Relaxed structures from a DFT study of the aqueous cleavage of the Si-H bond of Si(OSiH3)(SiH3)(OH)-H (a cluster model of silicon with oxygen) by water; 3 further explicit waters

They can include metastable forms and fragments. Learned potentials proposed many of the starting structures.

The reactants' complex (16 H, 6 O and 3 Si atoms, singlet), relaxed in B3LYP-D4 in a continuum of water:
25
pbc="F F F"
O 1.087 -0.228 1.602
Si -0.433 -0.847 1.776
Si -2.021 0.873 2.026
O -0.824 -1.765 0.47
Si -1.427 -1.955 -1.048
H -0.382 -1.777 2.927
O 2.557 -1.376 -0.457
O 1.499 -0.017 -2.586
O -0.093 1.929 -1.541
O 1.266 2.263 0.771
H 1.175 0.733 1.32
H -3.331 0.298 2.436
H -2.21 1.589 0.736
H -1.591 1.853 3.057
H -0.367 -2.493 -1.931
H -1.905 -0.652 -1.573
H -2.558 -2.911 -0.994
H 3.496 -1.176 -0.327
H 2.101 -0.996 0.329
H 1.892 -0.537 -1.839
H 1.055 -0.672 -3.144
H -0.959 1.546 -1.332
H 0.426 1.188 -1.949
H 0.814 2.906 1.338
H 0.734 2.225 -0.069

The products' complex (16 H, 6 O and 3 Si atoms, singlet), relaxed in B3LYP-D4 in a continuum of water:
25
pbc="F F F"
O -0.938 -1.969 0.234
Si -0.341 -0.689 1.117
Si -1.247 -0.65 3.272
O -0.85 0.591 0.246
Si -0.628 1.972 -0.617
H 0.706 2.76 2.426
O 1.09 -0.374 -3.105
O 2.74 -0.39 -0.947
O 1.283 -0.75 1.239
O -1.275 -1.603 -2.491
H -0.703 -2.871 0.502
H -0.723 0.508 4.042
H -0.909 -1.899 4.004
H -2.728 -0.536 3.195
H 0.817 2.238 -0.805
H -1.251 3.102 0.112
H -1.282 1.817 -1.938
H 0.897 0.515 -3.441
H 0.206 -0.774 -2.904
H 2.137 -0.347 -1.736
H 3.165 0.481 -0.907
H 1.242 2.267 2.206
H 1.846 -0.623 0.418
H -1.212 -1.757 -1.521
H -2.041 -1.02 -2.602

An intermediate (16 H, 6 O and 3 Si atoms, singlet), relaxed in B3LYP-D4 in a continuum of water:
25
pbc="F F F"
O 1.492 0.522 -0.359
Si 0.74 -0.099 1.069
Si -1.552 -0.627 0.961
O 0.227 1.586 1.5
Si 0.393 2.433 2.88
H 1.6 -0.175 2.292
O 0.698 -0.438 -2.585
O 0.431 -2.792 -1.689
O 1.199 -1.776 0.607
O -1.649 0.596 -3.009
H 1.437 1.49 -0.384
H -2.218 -0.383 2.276
H -1.916 -2.019 0.56
H -2.24 0.278 -0.011
H 1.823 2.639 3.247
H -0.237 3.77 2.716
H -0.261 1.759 4.038
H 1.053 -0.011 -1.713
H -0.211 -0.019 -2.768
H -0.491 -3.085 -1.62
H 0.692 -2.489 -0.761
H 2.147 -1.959 0.697
H 0.535 -1.432 -2.33
H -1.619 1.455 -3.461
H -2.072 0.777 -2.153

An intermediate (16 H, 6 O and 3 Si atoms, singlet), relaxed in B3LYP-D4 in a continuum of water:
25
pbc="F F F"
O 2.038 -0.253 0.045
Si 0.701 0.567 0.677
Si 0.465 2.893 0.416
O -0.625 -0.357 1.119
Si -1.11 -0.963 2.572
H 1.283 0.7 2.09
O -2.387 1.602 -1.287
O 2.106 -2.722 -1.185
O 0 0.354 -1.232
O -0.416 -2.171 -2.031
H 2.732 -0.366 0.712
H 1.782 3.517 0.737
H 0.031 3.423 -0.906
H -0.499 3.389 1.441
H -1.447 0.128 3.52
H -2.318 -1.786 2.326
H -0.051 -1.81 3.174
H -2.446 2.318 -1.939
H -0.883 0.803 -1.32
H 2.143 -1.822 -0.779
H 2.76 -2.706 -1.899
H -0.165 -0.592 -1.518
H -3.119 1.005 -1.51
H 0.473 -2.525 -1.772
H -1.047 -2.624 -1.451

A reactant or product on its own (8 H, 3 O and 3 Si atoms, singlet), relaxed in B3LYP-D4 in a continuum of water:
14
pbc="F F F"
O -0.135 -1.904 -1.322
Si -0.273 -0.438 -0.591
O -1.837 0.094 -0.58
Si 1.186 1.001 -1.716
O 0.119 -0.56 0.989
Si -0.107 -0.039 2.537
H -0.671 -2.651 -1.01
H -2.297 0.205 -1.426
H 1.194 2.324 -1.038
H 2.567 0.452 -1.708
H 0.752 1.189 -3.125
H 0.891 -0.72 3.392
H 0.085 1.429 2.608
H -1.476 -0.382 2.991
